Relaxed point defects in Sr3TiGe2O9 (P-3m1)

Each is one defect in a periodic cell, named by the atoms that it adds and removes. Nearby atoms may have rearranged, and its site needn't be the most stable one. Unless it was free, the lattice is the bulk crystal's, which may come from another functional.

Na in place of one Sr atom (Ge16NaO72Sr23Ti8, charge -1), loosely relaxed in r2SCAN:
120
Lattice="-5.425 -9.3964 0 -10.85 0 0 0 0 -13.2917" pbc="T T T"
Sr -10.853 -9.393 -13.285
O -12.257 -6.983 -13.281
O -6.831 -6.982 -13.282
Sr -8.148 -4.691 -13.278
Sr -2.71 -4.692 -13.281
O -9.542 -2.283 -13.285
O -4.117 -2.286 -13.279
Sr -0.008 -0.004 -13.279
Ge -10.854 -6.257 -12.183
Ge -5.426 -6.262 -12.173
Ge -8.143 -1.567 -12.181
Ge -2.71 -1.564 -12.182
Sr -13.58 -7.82 -11.083
O -10.926 -7.803 -11.093
Sr -8.128 -7.825 -11.082
O -5.497 -7.805 -11.107
O -9.47 -5.553 -11.113
O -4.036 -5.541 -11.137
O -12.148 -5.425 -11.096
O -6.725 -5.419 -11.111
Sr -10.855 -3.132 -11.072
O -8.213 -3.102 -11.092
Sr -5.432 -3.144 -11.08
O -2.789 -3.099 -11.09
O -6.758 -0.85 -11.109
O -1.336 -0.845 -11.113
O -9.431 -0.718 -11.096
O -4.013 -0.722 -11.097
Ti -10.853 -9.395 -9.963
Ti -5.428 -9.341 -9.952
Ti -8.097 -4.722 -9.951
Ti -2.76 -4.721 -9.951
O -8.077 -6.29 -8.851
Sr -10.854 -6.246 -8.853
Sr -8.15 -1.567 -8.855
Sr -2.706 -1.567 -8.851
O -12.276 -8.668 -8.844
O -6.861 -8.685 -8.843
O -14.946 -8.543 -8.831
O -9.521 -8.536 -8.827
O -13.473 -6.293 -8.849
Na -5.43 -6.255 -8.828
O -9.561 -3.973 -8.84
O -4.139 -3.972 -8.848
O -12.24 -3.843 -8.822
O -6.822 -3.819 -8.828
O -10.781 -1.589 -8.846
O -5.352 -1.596 -8.846
Ge -13.587 -7.815 -7.754
Ge -8.122 -7.815 -7.753
Ge -5.43 -3.154 -7.754
Ge -10.855 -3.127 -7.755
Sr -10.852 -9.395 -6.659
Sr -5.43 -9.374 -6.665
O -12.163 -7.11 -6.659
Sr -8.124 -4.702 -6.665
Sr -2.73 -4.709 -6.664
O -9.446 -2.413 -6.66
O -4.022 -2.416 -6.663
O -13.64 -9.387 -6.641
O -8.226 -9.384 -6.634
O -6.752 -7.115 -6.64
O -14.864 -6.978 -6.623
O -9.452 -6.96 -6.65
O -10.937 -4.683 -6.631
O -5.507 -4.674 -6.62
O -6.732 -2.265 -6.639
O -1.308 -2.257 -6.641
Ge -10.853 -6.26 -5.556
Ge -5.429 -6.261 -5.585
Ge -8.141 -1.564 -5.555
Ge -2.716 -1.564 -5.554
Sr -13.573 -7.825 -4.452
O -10.785 -7.813 -4.467
Sr -8.142 -7.826 -4.455
O -5.364 -7.807 -4.46
O -12.23 -5.566 -4.454
O -6.804 -5.56 -4.456
Sr -10.856 -3.128 -4.459
O -8.075 -3.111 -4.461
Sr -5.433 -3.133 -4.452
O -2.647 -3.115 -4.464
O -9.52 -0.86 -4.462
O -4.098 -0.87 -4.456
O -9.557 -5.435 -4.443
O -4.134 -5.434 -4.446
O -6.849 -0.733 -4.441
O -1.425 -0.734 -4.44
Ti -10.854 -9.393 -3.324
Ti -5.429 -9.388 -3.331
Ti -8.136 -4.698 -3.33
Ti -2.721 -4.7 -3.331
O -14.858 -8.66 -2.208
O -9.435 -8.654 -2.21
O -12.187 -8.526 -2.191
O -6.762 -8.529 -2.19
O -13.634 -6.278 -2.184
Sr -10.852 -6.261 -2.197
O -8.204 -6.279 -2.187
Sr -5.425 -6.262 -2.203
O -12.15 -3.956 -2.208
O -6.725 -3.957 -2.206
O -9.477 -3.834 -2.194
O -4.051 -3.827 -2.195
O -10.916 -1.582 -2.192
Sr -8.139 -1.567 -2.197
O -5.496 -1.577 -2.182
Sr -2.712 -1.562 -2.199
Ge -13.567 -7.829 -1.096
Ge -8.141 -7.828 -1.097
Ge -10.853 -3.129 -1.1
Ge -5.429 -3.13 -1.097
O -9.545 -7.12 -0.008
O -4.123 -7.128 -0.01
O -10.781 -4.703 -0.014
O -5.352 -4.708 -0.019
O -6.83 -2.428 -0.003
O -1.405 -2.42 -0.01
O -8.062 -0.009 -0.013
O -2.646 -0.006 -0.014

Na in place of one Sr atom (Ge16NaO72Sr23Ti8, charge +1), loosely relaxed in r2SCAN:
120
Lattice="-5.425 -9.3964 0 -10.85 0 0 0 0 -13.2917" pbc="T T T"
O -12.257 -6.978 -13.284
O -6.836 -6.982 -13.26
O -10.785 -4.687 -13.26
Sr -2.716 -4.696 -13.283
O -6.848 -2.407 -13.28
O -4.134 -2.302 -13.263
O -5.451 -4.701 -13.197
Ge -10.859 -6.255 -12.175
Ge -5.367 -6.331 -12.221
Ge -2.726 -1.574 -12.187
Ge -8.161 -1.527 -12.217
Sr -8.169 -7.901 -11.14
Sr -13.573 -7.826 -11.084
O -10.918 -7.818 -11.111
O -5.48 -7.844 -11.142
O -4.037 -5.574 -11.138
O -12.156 -5.45 -11.072
Sr -10.939 -3.109 -11.093
O -8.25 -3.078 -11.117
Sr -5.402 -3.108 -11.067
O -2.78 -3.117 -11.095
O -6.777 -0.852 -11.082
O -4.036 -0.758 -11.077
O -1.359 -0.845 -11.106
O -9.442 -0.729 -11.098
O -9.464 -5.557 -11.048
O -6.706 -5.423 -11.047
Ti -10.873 -9.393 -9.981
Ti -5.436 -9.345 -9.957
Ti -2.78 -4.728 -9.955
Ti -8.225 -4.501 -9.967
O -7.118 -6.12 -9.799
O -9.441 -8.376 -8.88
O -4.165 -3.939 -8.868
O -10.76 -1.642 -8.862
Sr -2.707 -1.614 -8.857
O -6.877 -8.735 -8.801
O -14.946 -8.56 -8.825
O -12.259 -8.625 -8.84
O -13.526 -6.284 -8.823
Sr -10.947 -6.264 -8.848
O -9.554 -4.082 -8.765
O -12.241 -3.861 -8.809
O -6.88 -3.704 -8.825
Sr -8.159 -1.477 -8.815
O -5.333 -1.524 -8.797
Na -5.192 -6.292 -8.646
Ge -13.589 -7.814 -7.737
Ge -10.889 -3.127 -7.714
Ge -5.444 -3.133 -7.743
Ge -8.132 -7.99 -7.637
O -6.785 -7.043 -6.794
O -9.398 -6.875 -6.761
Sr -16.254 -9.389 -6.651
O -12.159 -7.1 -6.656
O -9.454 -2.412 -6.661
O -4.023 -2.427 -6.653
O -13.624 -9.387 -6.644
O -14.878 -6.996 -6.605
O -10.966 -4.668 -6.599
O -5.493 -4.677 -6.629
Sr -2.747 -4.71 -6.639
Sr -8.102 -4.649 -6.588
O -6.733 -2.269 -6.603
O -1.327 -2.237 -6.632
Sr -5.473 -0.01 -6.623
O -2.86 -0.015 -6.554
Ge -10.855 -6.254 -5.55
Ge -5.438 -6.254 -5.576
Ge -8.149 -1.564 -5.536
Ge -2.735 -1.607 -5.512
O -10.748 -7.824 -4.51
O -5.444 -7.817 -4.507
O -6.816 -5.553 -4.477
O -9.552 -5.444 -4.452
O -9.535 -0.849 -4.474
Sr -13.585 -7.827 -4.444
Sr -8.145 -7.823 -4.403
O -12.229 -5.578 -4.433
O -4.147 -5.456 -4.428
Sr -10.867 -3.136 -4.432
O -8.096 -3.105 -4.438
Sr -5.439 -3.145 -4.431
O -2.665 -3.143 -4.442
O -4.112 -0.904 -4.426
O -1.446 -0.759 -4.419
O -6.863 -0.725 -4.43
Ti -13.57 -4.727 -3.315
Ti -8.151 -4.699 -3.315
Ti -5.427 -0.015 -3.323
Ti -0.02 -0.01 -3.326
O -14.864 -8.655 -2.23
O -9.444 -8.647 -2.205
O -12.182 -8.532 -2.199
O -6.767 -8.538 -2.175
O -13.622 -6.292 -2.191
Sr -10.855 -6.265 -2.195
O -8.193 -6.288 -2.19
Sr -5.434 -6.269 -2.214
O -12.164 -3.964 -2.184
O -6.741 -3.966 -2.181
O -9.493 -3.86 -2.179
O -10.914 -1.591 -2.198
Sr -8.148 -1.567 -2.204
O -5.5 -1.589 -2.173
Sr -2.731 -1.583 -2.186
O -4.08 -3.88 -2.142
Ge -13.556 -7.832 -1.117
Ge -8.145 -7.831 -1.095
Ge -10.865 -3.133 -1.096
Ge -5.446 -3.135 -1.079
O -4.116 -7.119 -0.053
O -13.495 -9.383 -0.011
Sr -10.858 -9.392 -0.011
O -9.54 -7.096 -0.002
Sr -8.17 -4.703 -0.026
O -1.412 -2.408 -0.008
O -9.551 -2.273 -0.001
O -2.678 -0.012 -0.008
Sr -0.023 -0.016 -0.01
